Relaxed structures: R3c BiFeO3(11-20) on Fd-3m MgAl2O4(110)

1 cell of BiFeO3(11-20) on 1 of MgAl2O4(110), with [1-10-1] along [1-10]; the film is strained by +2.6% and +1.8% in the plane and −1.6% along its normal. The learned potential PET-MAD placed the film on the substrate, for up to three pairs of terminations. DFT then relaxed up to 6 Å on each side of the interface, with the rest of the substrate held and the rest of the film rigid, and the same atoms of each slab alone.

The interface (28 Al, 14 Bi, 14 Fe, 14 Mg and 98 O atoms), relaxed in r2SCAN+rVV10:
168
Lattice="5.7005 0 0 0 8.0617 0 0 0 53.76" pbc="T T F"
O 3.697 4.549 7.33
O 2.929 1.198 7.535
Al 3.006 3.001 7.663
Mg 2.95 5.984 8.529
O 1.476 2.97 8.593
Mg 5.477 4.125 8.582
O 1.402 7.169 8.738
Al 1.571 0.89 8.81
O 4.378 7.204 8.846
Al 4.166 0.88 8.951
O 4.21 2.736 8.995
O 0.067 0.906 9.87
Al 0.059 6.991 10.022
O 2.78 1.151 10.152
Al 2.868 3.035 10.297
O 2.862 4.902 10.278
O 0.004 5.119 10.25
Mg 0.008 1.99 11.534
O 1.563 3.14 11.591
O 4.139 3.13 11.643
Al 1.419 5.048 11.558
Al 4.286 5.063 11.571
O 1.259 6.923 11.562
O 4.456 6.942 11.583
Mg 2.849 7.974 11.637
O 2.85 4.93 12.845
O 0 5.147 12.845
Al 2.85 3.023 12.999
Al 0 7.054 12.999
O 0 0.899 13.152
O 2.85 1.116 13.152
Al 1.425 1.008 14.424
Al 4.275 1.008 14.424
O 1.578 2.915 14.424
O 4.122 2.915 14.424
Mg 0 4.031 14.424
Mg 2.85 6.046 14.424
O 1.272 7.162 14.424
O 4.429 7.162 14.424
O 0 0.899 15.696
O 2.85 1.116 15.696
Al 2.85 3.023 15.849
Al 0 7.054 15.849
O 2.85 4.93 16.002
O 0 5.147 16.002
Mg 2.85 0 17.274
Mg 0 2.015 17.274
O 1.578 3.131 17.274
O 4.122 3.131 17.274
Al 1.425 5.039 17.274
Al 4.275 5.039 17.274
O 1.272 6.946 17.274
O 4.429 6.946 17.274
O 2.85 4.93 18.546
O 0 5.147 18.546
Al 2.85 3.023 18.699
Al 0 7.054 18.699
O 0 0.899 18.852
O 2.85 1.116 18.852
Al 1.425 1.008 20.124
Al 4.275 1.008 20.124
O 1.578 2.915 20.124
O 4.122 2.915 20.124
Mg 0 4.031 20.124
Mg 2.85 6.046 20.124
O 1.272 7.162 20.124
O 4.429 7.162 20.124
O 0 0.899 21.396
O 2.85 1.116 21.396
Al 2.85 3.023 21.549
Al 0 7.054 21.549
O 2.85 4.93 21.703
O 0 5.147 21.703
Mg 0 2.014 22.97
O 1.576 3.133 22.957
O 4.127 3.133 22.953
Al 4.279 5.046 22.974
Al 1.431 5.05 22.975
O 1.271 6.945 22.968
O 4.433 6.943 22.983
Mg 2.852 8.05 22.977
O 2.859 4.928 24.249
Al 2.85 3.009 24.335
O 0.01 5.152 24.254
Al 0.013 7.049 24.423
O 5.699 0.889 24.542
O 2.857 1.117 24.545
O 4.122 2.93 25.745
Al 1.393 1.017 25.809
Al 4.288 0.992 25.816
O 1.547 2.897 25.756
Mg 0.006 4.066 25.841
O 1.353 7.185 25.778
Mg 2.916 6.02 25.88
O 4.467 7.176 25.859
Al 2.869 3.098 27.036
O 5.655 1.095 27.112
O 2.803 1.161 27.077
O 2.382 4.809 27.339
O 5.129 4.909 27.486
Bi 0.217 6.945 27.766
O 3.569 2.923 28.712
O 3.839 7.066 28.708
Fe 3.518 5.207 28.842
Fe 3.393 0.842 28.921
Bi 0.088 2.979 29.007
O 1.966 0.577 30.073
O 4.893 1.204 30.134
O 4.974 4.709 30.12
O 2.278 5.091 30.358
O 0.921 2.94 31.237
Fe 0.56 1.019 31.476
Bi 3.113 3.345 31.518
Fe 0.541 5.037 31.502
Bi 2.98 7.269 31.562
O 0.821 6.962 31.869
O 2.382 1.033 32.66
O 4.851 4.585 32.813
O 2.028 4.623 32.984
O 5.248 1.025 33.147
O 3.704 6.962 33.909
Fe 3.429 5.061 34.248
Fe 3.428 1.028 34.285
Bi 0.251 3.258 34.275
Bi 0.252 7.29 34.26
O 3.706 2.93 34.623
O 5.248 5.056 35.385
O 1.973 0.597 35.512
O 4.825 0.597 35.754
O 2.398 5.056 35.881
O 0.853 2.931 36.643
Fe 0.579 1.03 36.982
Bi 3.103 3.26 36.994
Fe 0.578 5.059 37.019
Bi 3.101 7.289 37.009
O 0.856 6.961 37.357
O 2.398 1.025 38.119
O 4.823 4.628 38.246
O 1.975 4.627 38.488
O 5.248 1.025 38.615
O 3.704 6.962 39.377
Bi 0.251 3.258 39.743
Fe 3.429 5.061 39.716
Bi 0.252 7.29 39.728
Fe 3.428 1.028 39.753
O 3.706 2.93 40.091
O 5.248 5.056 40.853
O 1.973 0.597 40.981
O 4.825 0.597 41.199
O 2.374 5.017 41.339
O 0.887 2.855 42.035
Bi 3.046 3.103 42.332
Bi 3.065 7.239 42.411
Fe 0.551 0.971 42.481
Fe 0.626 5.085 42.456
O 0.851 6.97 42.764
O 2.381 1.015 43.618
O 4.973 4.396 43.615
O 1.925 4.539 43.975
O 5.264 1.212 44.077
O 3.709 6.76 44.557
Fe 3.551 4.922 44.884
Fe 3.568 1.28 45.02
Bi 0.212 3.368 45.286
O 3.677 3.074 45.475
Bi 5.565 7.245 45.543
O 5.018 5.176 46.174
O 4.204 0.436 46.503

The strained slab of R3c BiFeO3(11-20) alone (14 Bi, 14 Fe and 42 O atoms), relaxed in r2SCAN+rVV10:
70
Lattice="5.7005 0 0 0 8.0617 0 0 0 32" pbc="T T F"
O 4.324 4.409 6.444
O 5.111 1.147 6.8
O 3.639 7.083 7.445
Bi 5.626 3.16 7.471
Bi 0.245 7.394 7.717
Fe 3.587 5.276 7.898
Fe 3.524 0.857 8.039
O 3.748 2.729 8.439
O 1.873 0.486 8.95
O 5.224 5.305 8.921
O 4.907 0.341 9.363
O 2.364 5.054 9.377
O 0.835 2.917 10.216
Fe 0.625 1.027 10.534
Fe 0.546 4.999 10.485
Bi 3.057 3.236 10.558
Bi 3.052 7.118 10.666
O 0.882 6.914 10.973
O 2.403 0.999 11.611
O 4.831 4.591 11.764
O 5.253 1.011 12.143
O 1.975 4.652 12.051
O 3.708 6.948 12.905
Fe 3.433 5.047 13.244
Fe 3.433 1.014 13.281
Bi 0.255 3.244 13.271
Bi 0.257 7.277 13.256
O 3.71 2.916 13.619
O 5.252 5.042 14.381
O 1.977 0.583 14.509
O 4.83 0.583 14.75
O 2.402 5.042 14.878
O 0.858 2.917 15.639
Fe 0.583 1.016 15.979
Bi 3.107 3.246 15.991
Fe 0.582 5.045 16.015
Bi 3.106 7.275 16.005
O 0.86 6.947 16.353
O 2.402 1.011 17.116
O 4.827 4.614 17.243
O 1.979 4.613 17.485
O 5.253 1.011 17.612
O 3.708 6.948 18.374
Fe 3.433 1.014 18.75
Bi 0.255 3.244 18.739
Fe 3.433 5.047 18.713
Bi 0.257 7.277 18.725
O 3.71 2.916 19.087
O 5.252 5.042 19.85
O 1.977 0.583 19.977
O 4.83 0.583 20.196
O 2.379 5.003 20.335
O 0.892 2.841 21.032
Bi 3.051 3.089 21.328
Bi 3.069 7.225 21.408
Fe 0.555 0.957 21.478
Fe 0.63 5.071 21.453
O 0.856 6.956 21.76
O 2.385 1.001 22.615
O 4.977 4.382 22.612
O 1.93 4.525 22.971
O 5.269 1.198 23.073
O 3.714 6.746 23.554
Fe 3.555 4.908 23.88
Fe 3.572 1.266 24.016
Bi 0.216 3.354 24.282
O 3.682 3.06 24.471
Bi 5.569 7.231 24.539
O 5.023 5.162 25.171
O 4.209 0.422 25.5

The interface (28 Al, 14 Bi, 14 Fe, 14 Mg and 98 O atoms), relaxed in r2SCAN+rVV10:
168
Lattice="5.7005 0 0 0 8.0617 0 0 0 53.76" pbc="T T F"
O 3.697 4.549 7.386
O 2.929 1.198 7.591
Al 3.006 3.001 7.719
O 1.476 2.97 8.649
Mg 5.477 4.125 8.638
Mg 2.95 5.984 8.585
O 1.402 7.169 8.794
Al 1.571 0.89 8.865
O 4.378 7.204 8.902
Al 4.166 0.88 9.007
O 4.21 2.736 9.05
O 0.067 0.906 9.926
Al 0.059 6.991 10.078
O 2.78 1.151 10.208
O 2.862 4.902 10.333
O 0.004 5.119 10.306
Al 2.868 3.035 10.353
Mg 0.008 1.99 11.59
O 1.563 3.14 11.647
Al 1.419 5.048 11.613
Al 4.286 5.063 11.627
O 1.259 6.923 11.618
O 4.456 6.942 11.638
O 4.139 3.13 11.699
Mg 2.849 7.974 11.693
O 2.85 4.93 12.901
O 0 5.147 12.901
Al 2.85 3.023 13.054
Al 0 7.054 13.054
O 0 0.899 13.208
O 2.85 1.116 13.208
Al 1.425 1.008 14.479
Al 4.275 1.008 14.479
O 1.578 2.915 14.479
O 4.122 2.915 14.479
Mg 0 4.031 14.479
Mg 2.85 6.046 14.479
O 1.272 7.162 14.479
O 4.429 7.162 14.479
O 0 0.899 15.751
O 2.85 1.116 15.751
Al 2.85 3.023 15.905
Al 0 7.054 15.905
O 2.85 4.93 16.058
O 0 5.147 16.058
Mg 2.85 0 17.33
Mg 0 2.015 17.33
O 1.578 3.131 17.33
O 4.122 3.131 17.33
Al 1.425 5.039 17.33
Al 4.275 5.039 17.33
O 1.272 6.946 17.33
O 4.429 6.946 17.33
O 2.85 4.93 18.602
O 0 5.147 18.602
Al 2.85 3.023 18.755
Al 0 7.054 18.755
O 0 0.899 18.908
O 2.85 1.116 18.908
Al 1.425 1.008 20.18
Al 4.275 1.008 20.18
O 1.578 2.915 20.18
O 4.122 2.915 20.18
Mg 0 4.031 20.18
Mg 2.85 6.046 20.18
O 1.272 7.162 20.18
O 4.429 7.162 20.18
O 0 0.899 21.452
O 2.85 1.116 21.452
Al 2.85 3.023 21.605
Al 0 7.054 21.605
O 2.85 4.93 21.758
O 0 5.147 21.758
Mg 0.004 2.015 23.024
O 1.581 3.131 23.01
O 4.132 3.136 22.998
Al 1.43 5.045 23.037
Al 4.274 5.053 23.035
O 1.27 6.938 23.034
O 4.438 6.944 23.03
Mg 2.852 8.033 23.018
O 2.854 4.929 24.323
O 0 5.148 24.31
Al 2.874 3.006 24.374
Al 0.004 7.037 24.478
O 0.018 0.88 24.595
O 2.864 1.098 24.58
Al 1.448 1.005 25.833
Al 4.323 0.982 25.833
O 1.605 2.911 25.783
O 4.19 2.854 25.756
Mg 5.699 4.059 25.899
O 1.289 7.216 25.891
O 4.395 7.165 25.872
Mg 2.8 5.985 26.032
O 2.95 1.191 27.116
Al 2.878 3.088 27.06
O 0.094 1.114 27.176
O 3.585 4.717 27.385
O 0.888 4.961 27.358
Bi 5.696 6.828 27.798
O 2.261 7.005 28.569
O 2.152 2.976 28.755
Bi 5.637 2.56 28.932
Fe 2.364 5.085 28.863
Fe 2.615 0.721 28.952
O 4.146 0.968 29.938
O 1.096 1.043 30.133
O 0.819 5.359 30.107
O 3.507 5.105 30.413
O 5.58 3.039 31.233
Fe 5.101 4.967 31.382
Fe 5.216 0.832 31.523
Bi 2.029 6.577 31.505
Bi 2.066 2.775 31.62
O 5.479 7.019 31.931
O 1.481 4.807 32.659
O 3.881 1.362 32.799
O 1.075 1.326 32.95
O 4.304 4.88 33.158
O 2.759 7.006 33.92
Fe 2.485 0.845 34.259
Bi 5.007 2.648 34.286
Fe 2.484 4.878 34.296
Bi 5.008 6.677 34.271
O 2.761 2.976 34.634
O 4.303 0.85 35.396
O 1.028 5.309 35.524
O 3.881 5.309 35.765
O 1.454 0.85 35.892
O 5.609 2.975 36.654
Fe 5.334 0.847 37.03
Bi 2.158 2.646 37.005
Fe 5.335 4.876 36.993
Bi 2.157 6.679 37.02
O 5.612 7.007 37.368
O 1.453 4.881 38.13
O 3.879 1.279 38.258
O 1.031 1.279 38.499
O 4.304 4.88 38.627
O 2.759 7.006 39.389
Fe 2.485 0.845 39.728
Bi 5.008 6.677 39.74
Bi 5.007 2.648 39.754
Fe 2.484 4.878 39.765
O 2.761 2.976 40.102
O 4.303 0.85 40.865
O 1.028 5.309 40.992
O 3.871 5.337 41.236
O 1.43 0.825 41.328
O 5.536 3.087 41.983
Bi 2.002 2.793 42.302
Bi 2.08 6.734 42.428
Fe 5.207 0.755 42.534
Fe 5.207 4.906 42.568
O 5.578 6.952 42.839
O 1.314 4.8 43.618
O 0.824 1.581 43.765
O 3.913 1.222 43.877
O 4.175 4.472 44.193
O 2.164 7.254 44.686
Fe 2.062 1.003 45.086
Fe 2.492 4.456 45.09
Bi 4.955 2.48 45.259
Bi 0.325 6.636 45.621
O 2.728 2.643 45.693
O 0.59 0.625 46.257
O 1.683 5.272 46.476

The strained slab of R3c BiFeO3(11-20) alone (14 Bi, 14 Fe and 42 O atoms), relaxed in r2SCAN+rVV10:
70
Lattice="5.7005 0 0 0 8.0617 0 0 0 32" pbc="T T F"
O 2.795 0.617 6.619
O 0.376 4.778 6.575
O 5.605 1.703 7.051
Bi 4.527 7.732 7.208
Bi 4.582 3.555 7.406
Fe 1.64 1.515 7.685
Fe 1.717 5.003 7.753
O 3.27 6.037 8.134
O 2.097 3.224 8.299
O 4.142 0.396 9.17
O 0.856 5.821 9.155
O 1.379 0.692 9.395
O 4.874 3.577 9.567
Bi 2.573 6.993 10.055
Fe 5.483 0.673 10.563
Bi 2.527 2.755 10.615
Fe 5.604 5.023 10.603
O 5.497 6.964 11.088
O 1.492 4.53 11.593
O 4.012 1.4 11.719
O 1.113 1.413 11.923
O 4.349 4.888 12.137
O 2.805 7.013 12.899
Fe 2.53 0.853 13.238
Bi 5.054 6.684 13.25
Bi 5.052 2.655 13.264
Fe 2.529 4.885 13.275
O 2.807 2.983 13.613
O 4.349 0.857 14.375
O 1.074 5.316 14.502
O 3.926 5.317 14.744
O 1.499 0.857 14.871
O 5.655 2.982 15.633
Fe 5.38 0.854 16.009
Bi 2.204 2.654 15.984
Fe 5.38 4.883 15.972
Bi 2.202 6.686 15.999
O 5.657 7.014 16.347
O 1.499 4.888 17.109
O 3.924 1.286 17.236
O 1.076 1.286 17.478
O 4.349 4.888 17.605
O 2.805 7.013 18.367
Fe 2.53 0.853 18.706
Bi 5.052 2.655 18.733
Fe 2.529 4.885 18.743
Bi 5.054 6.684 18.718
O 2.807 2.983 19.081
O 4.349 0.857 19.843
O 1.074 5.316 19.971
O 3.916 5.344 20.215
O 1.475 0.832 20.307
O 5.582 3.095 20.961
Bi 2.047 2.801 21.28
Bi 2.126 6.741 21.407
Fe 5.253 0.763 21.512
Fe 5.252 4.913 21.546
O 5.623 6.959 21.817
O 1.359 4.807 22.597
O 0.87 1.588 22.744
O 3.959 1.229 22.856
O 4.221 4.479 23.171
O 2.209 7.261 23.664
Fe 2.108 1.011 24.064
Fe 2.537 4.463 24.068
Bi 5 2.487 24.238
Bi 0.371 6.643 24.599
O 2.773 2.65 24.671
O 0.636 0.633 25.236
O 1.729 5.279 25.454

The interface (28 Al, 14 Bi, 14 Fe, 14 Mg and 98 O atoms), relaxed in r2SCAN+rVV10:
168
Lattice="5.7005 0 0 0 8.0617 0 0 0 53.76" pbc="T T F"
O 3.697 4.549 7.434
O 2.929 1.198 7.639
Al 3.006 3.001 7.767
Mg 2.95 5.984 8.633
O 1.476 2.97 8.697
Mg 5.477 4.125 8.686
O 1.402 7.169 8.842
Al 1.571 0.89 8.913
O 4.378 7.204 8.95
Al 4.166 0.88 9.055
O 4.21 2.736 9.098
O 0.067 0.906 9.974
Al 0.059 6.991 10.126
O 2.78 1.151 10.256
Al 2.868 3.035 10.401
O 2.862 4.902 10.382
O 0.004 5.119 10.354
Mg 0.008 1.99 11.638
O 1.563 3.14 11.695
O 4.139 3.13 11.747
Al 1.419 5.048 11.662
Al 4.286 5.063 11.675
O 1.259 6.923 11.666
O 4.456 6.942 11.687
Mg 2.849 7.974 11.741
O 2.85 4.93 12.949
O 0 5.147 12.949
Al 2.85 3.023 13.103
Al 0 7.054 13.103
O 0 0.899 13.256
O 2.85 1.116 13.256
Al 1.425 1.008 14.528
Al 4.275 1.008 14.528
O 1.578 2.915 14.528
O 4.122 2.915 14.528
Mg 0 4.031 14.528
Mg 2.85 6.046 14.528
O 1.272 7.162 14.528
O 4.429 7.162 14.528
O 0 0.899 15.8
O 2.85 1.116 15.8
Al 2.85 3.023 15.953
Al 0 7.054 15.953
O 2.85 4.93 16.106
O 0 5.147 16.106
Mg 2.85 0 17.378
Mg 0 2.015 17.378
O 1.578 3.131 17.378
O 4.122 3.131 17.378
Al 1.425 5.039 17.378
Al 4.275 5.039 17.378
O 1.272 6.946 17.378
O 4.429 6.946 17.378
O 2.85 4.93 18.65
O 0 5.147 18.65
Al 2.85 3.023 18.803
Al 0 7.054 18.803
O 0 0.899 18.956
O 2.85 1.116 18.956
Al 1.425 1.008 20.228
Al 4.275 1.008 20.228
O 1.578 2.915 20.228
O 4.122 2.915 20.228
Mg 0 4.031 20.228
Mg 2.85 6.046 20.228
O 1.272 7.162 20.228
O 4.429 7.162 20.228
O 0 0.899 21.5
O 2.85 1.116 21.5
Al 2.85 3.023 21.653
Al 0 7.054 21.653
O 2.85 4.93 21.807
O 0 5.147 21.807
Mg 5.699 2.01 23.078
O 1.575 3.131 23.058
O 4.127 3.132 23.052
Al 1.431 5.05 23.078
Al 4.277 5.045 23.08
O 1.271 6.943 23.076
O 4.433 6.94 23.096
Mg 2.852 8.049 23.077
O 2.856 4.931 24.348
Al 2.85 3.007 24.432
O 0.01 5.151 24.364
Al 0.015 7.045 24.535
O 5.692 0.874 24.642
O 2.858 1.105 24.652
O 1.55 2.889 25.844
O 4.133 2.935 25.824
Al 1.391 1.013 25.921
Al 4.289 1.001 25.919
O 1.332 7.187 25.907
Mg 0.017 4.074 25.959
Mg 2.886 6.031 25.976
O 4.461 7.164 26.003
Al 2.885 3.088 27.116
O 5.656 1.123 27.198
O 2.81 1.16 27.189
O 2.399 4.795 27.398
O 5.179 4.877 27.668
Bi 0.137 6.997 27.899
O 3.629 2.945 28.755
O 3.723 7.038 28.888
Fe 3.396 5.146 29.002
Fe 3.451 0.894 29.053
Bi 0.11 3.159 29.091
O 5.034 1.209 30.085
O 1.968 4.699 30.223
O 4.808 4.629 30.387
O 2.218 0.963 30.456
O 0.779 6.987 31.424
Fe 0.445 0.918 31.561
Fe 0.526 5.13 31.615
Bi 2.977 3.242 31.654
Bi 2.961 7.262 31.716
O 0.809 2.883 31.944
O 2.344 5.078 32.782
O 4.774 0.525 32.894
O 1.98 0.545 33.127
O 5.213 5.048 33.259
O 3.668 2.922 34.021
Fe 3.393 1.021 34.36
Bi 0.217 3.251 34.372
Fe 3.392 5.05 34.397
Bi 0.215 7.28 34.387
O 3.67 6.952 34.735
O 5.212 1.017 35.498
O 1.937 4.619 35.625
O 4.79 4.619 35.866
O 2.362 1.017 35.994
O 0.817 6.953 36.755
Fe 0.542 1.02 37.132
Bi 3.065 3.249 37.121
Fe 0.543 5.052 37.095
Bi 3.067 7.282 37.107
O 0.82 2.921 37.469
O 2.362 5.047 38.232
O 4.787 0.588 38.359
O 1.939 0.588 38.6
O 5.213 5.048 38.728
O 3.668 2.922 39.49
Fe 3.393 1.021 39.829
Bi 0.217 3.251 39.841
Fe 3.392 5.05 39.866
Bi 0.215 7.28 39.855
O 3.67 6.952 40.203
O 5.212 1.017 40.966
O 1.937 4.619 41.093
O 4.799 4.573 41.313
O 2.344 1.035 41.439
O 0.736 6.963 42.148
Bi 2.963 3.194 42.531
Fe 0.54 5.116 42.516
Bi 3.026 7.289 42.529
Fe 0.444 0.912 42.699
O 0.761 2.814 43.056
O 2.255 5.041 43.646
O 4.568 0.607 43.743
O 5.154 5.105 44.042
O 1.771 0.354 44.128
O 3.231 2.884 45.031
Fe 3.237 1.018 45.077
Bi 5.608 3.404 45.312
Fe 2.715 4.671 45.444
Bi 5.382 6.757 45.778
O 1.183 4.773 46.348
O 3.929 0.086 46.419
O 4.169 5.134 46.379

The strained slab of R3c BiFeO3(11-20) alone (14 Bi, 14 Fe and 42 O atoms), relaxed in r2SCAN+rVV10:
70
Lattice="5.7005 0 0 0 8.0617 0 0 0 32" pbc="T T F"
O 4.368 0.991 6.558
O 1.283 0.868 6.729
O 3.61 3.682 6.895
Bi 5.466 2.724 7.286
Bi 5.621 7.554 7.624
Fe 2.845 0.728 7.654
O 3.216 6.928 7.951
Fe 3.247 5.036 8.055
O 5.189 1.195 8.935
O 1.797 4.446 9.065
O 4.637 4.686 9.287
O 2.315 1.109 9.441
O 0.778 6.972 10.058
Fe 0.437 5.033 10.39
Fe 0.537 1.032 10.562
Bi 2.991 3.235 10.577
Bi 2.961 7.233 10.561
O 0.8 2.91 10.994
O 2.359 5.139 11.63
O 4.802 0.527 11.768
O 1.949 0.498 12.017
O 5.22 5.042 12.143
O 3.675 2.917 12.905
Fe 3.401 1.015 13.244
Bi 0.224 3.245 13.256
Fe 3.4 5.045 13.281
Bi 0.223 7.274 13.271
O 3.677 6.947 13.618
O 5.22 1.011 14.381
O 1.944 4.613 14.508
O 4.797 4.613 14.75
O 2.37 1.011 14.877
O 0.825 6.948 15.639
Fe 0.55 1.014 16.015
Bi 3.073 3.243 16.005
Fe 0.55 5.046 15.978
Bi 3.074 7.276 15.99
O 0.827 2.916 16.353
O 2.369 5.042 17.115
O 4.795 0.582 17.242
O 1.947 0.582 17.484
O 5.22 5.042 17.611
O 3.675 2.917 18.373
Fe 3.401 1.015 18.712
Bi 0.224 3.245 18.724
Fe 3.4 5.045 18.749
Bi 0.223 7.274 18.739
O 3.677 6.947 19.087
O 5.22 1.011 19.849
O 1.944 4.613 19.977
O 4.806 4.567 20.196
O 2.351 1.029 20.323
O 0.744 6.957 21.031
Bi 2.97 3.188 21.414
Fe 0.547 5.11 21.399
Bi 3.033 7.283 21.413
Fe 0.451 0.906 21.583
O 0.769 2.808 21.939
O 2.262 5.035 22.529
O 4.575 0.601 22.626
O 5.162 5.099 22.925
O 1.779 0.349 23.011
O 3.239 2.879 23.914
Fe 3.245 1.013 23.961
Bi 5.616 3.398 24.195
Fe 2.723 4.666 24.327
Bi 5.389 6.751 24.662
O 1.191 4.767 25.231
O 3.936 0.08 25.302
O 4.177 5.128 25.262
